Relaxed point defects in Zr5Si4 (P41212)

Each is one defect in a periodic cell, named by the atoms that it adds and removes. Nearby atoms may have rearranged, and its site needn't be the most stable one. Unless it was free, the lattice is the bulk crystal's, which may come from another functional.

Ir in place of one Zr atom (IrSi32Zr39), relaxed in r2SCAN:
72
Lattice="7.1405 7.1405 0 -7.1405 7.1405 0 0 0 13.0627" pbc="T T T"
Zr 1.245 8.385 0.001
Ir -5.746 8.522 0
Zr 3.578 6.048 0.446
Zr -3.589 6.072 0.451
Si 1.433 3.879 0.787
Si 1.423 11.088 0.793
Si -1.484 8.175 0.963
Si 5.603 8.168 1.003
Zr -0.002 6.082 1.594
Zr 0.032 13.293 1.55
Zr -3.554 9.697 1.665
Zr 3.548 9.691 1.66
Si -2.122 4.636 2.325
Si -2.084 11.793 2.312
Si -5.036 7.583 2.366
Si 2.131 7.513 2.458
Zr -0.005 2.507 2.783
Zr -0.014 9.661 2.787
Zr 2.318 4.82 3.246
Zr -4.834 4.861 3.235
Zr -2.527 7.164 3.696
Zr 4.644 7.161 3.728
Si -0.373 4.995 4.069
Si -0.37 12.161 4.052
Si -4.626 9.257 4.178
Si 2.51 9.25 4.205
Zr -2.538 3.581 4.876
Zr 1.035 7.127 4.921
Zr -6.105 7.154 4.884
Zr -2.527 10.728 4.859
Si -1.045 1.474 5.611
Si -1.058 8.604 5.586
Si -3.947 5.721 5.713
Si 3.201 5.713 5.724
Zr 1.067 3.565 6.054
Zr 1.061 10.721 6.051
Zr -1.255 5.884 6.533
Zr 5.895 5.894 6.533
Zr -3.573 8.206 7.011
Zr 3.581 8.201 7.014
Si -1.426 10.341 7.341
Si -1.419 3.192 7.353
Si -5.665 6.094 7.454
Si 1.464 6.081 7.478
Zr -0.011 8.175 8.144
Zr 0.015 1.034 8.182
Zr -3.558 4.602 8.189
Zr 3.589 4.612 8.205
Si 2.119 2.513 8.886
Si 2.112 9.65 8.862
Si -2.143 6.766 8.995
Si 5.022 6.77 9.013
Zr 0.022 11.784 9.338
Zr 0.025 4.611 9.369
Zr -2.278 2.306 9.831
Zr -2.318 9.458 9.818
Zr -4.631 7.135 10.281
Zr 2.522 7.125 10.279
Si 0.373 9.272 10.607
Si 0.445 2.102 10.699
Si -2.502 5.018 10.74
Si 4.654 5.056 10.753
Zr 2.559 3.583 11.4
Zr 2.552 10.689 11.406
Zr -1.056 7.137 11.471
Zr 6.152 7.172 11.516
Si 1.036 5.654 12.102
Si 1.031 12.749 12.065
Si -3.257 8.571 12.278
Si 3.947 8.563 12.272
Zr -1.068 3.548 12.615
Zr -1.091 10.719 12.619

Ir in place of one Si atom (IrSi31Zr40), relaxed in r2SCAN:
72
Lattice="7.1405 7.1405 0 -7.1405 7.1405 0 0 0 13.0627" pbc="T T T"
Zr -5.886 8.374 0.007
Zr -3.582 6.082 0.479
Zr 3.583 6.106 0.485
Si 1.408 3.926 0.839
Si 1.427 11.083 0.812
Si -1.459 8.191 0.953
Si 5.662 8.166 0.961
Zr 0.029 6.085 1.573
Zr 0.009 13.238 1.618
Zr -3.583 9.658 1.655
Zr 3.565 9.677 1.668
Si -2.095 4.625 2.314
Si -2.097 11.747 2.32
Si -5.003 7.509 2.465
Si 2.138 7.518 2.468
Zr -0.001 2.497 2.795
Zr -0.005 9.648 2.81
Zr -4.822 4.826 3.268
Zr 2.322 4.829 3.271
Zr 4.635 7.145 3.731
Zr -2.511 7.156 3.731
Si -0.36 5.001 4.072
Si -0.371 12.14 4.076
Si -4.618 9.242 4.211
Si 2.518 9.25 4.221
Zr -2.528 3.581 4.869
Zr -6.102 7.135 4.924
Zr 1.036 7.138 4.925
Zr -2.533 10.725 4.881
Si -1.053 1.466 5.583
Si -1.051 8.617 5.584
Si -3.938 5.715 5.723
Si 3.204 5.72 5.722
Zr 1.071 3.56 6.064
Zr 1.065 10.716 6.068
Zr -1.257 5.895 6.528
Zr -1.25 13.029 6.532
Zr -3.575 8.211 6.993
Zr 3.563 8.21 6.993
Si -1.431 3.202 7.334
Si -1.428 10.341 7.341
Si -5.668 6.096 7.477
Si 1.466 6.09 7.466
Zr -0.006 1.041 8.133
Zr -0.006 8.185 8.137
Zr -3.559 4.615 8.184
Zr 3.583 4.614 8.178
Si 2.098 9.673 8.846
Si 2.104 2.526 8.853
Si -2.147 6.779 8.989
Si 5 6.771 8.989
Zr -0.007 4.636 9.326
Zr 0.012 11.786 9.331
Zr -2.308 2.324 9.801
Zr -2.32 9.454 9.802
Zr -4.648 7.133 10.262
Zr 2.513 7.145 10.308
Si 0.372 2.117 10.597
Si 0.371 9.319 10.6
Si -2.54 5.044 10.735
Si 4.656 5.025 10.724
Zr 2.532 3.581 11.429
Zr 2.532 10.707 11.41
Zr -0.983 7.127 11.457
Zr 6.098 7.145 11.456
Ir 0.985 5.563 11.985
Si 1.045 12.814 12.122
Si -3.196 8.56 12.257
Si 3.956 8.589 12.266
Zr -1.089 3.535 12.596
Zr -1.082 10.715 12.616
Zr 1.26 8.422 13.061
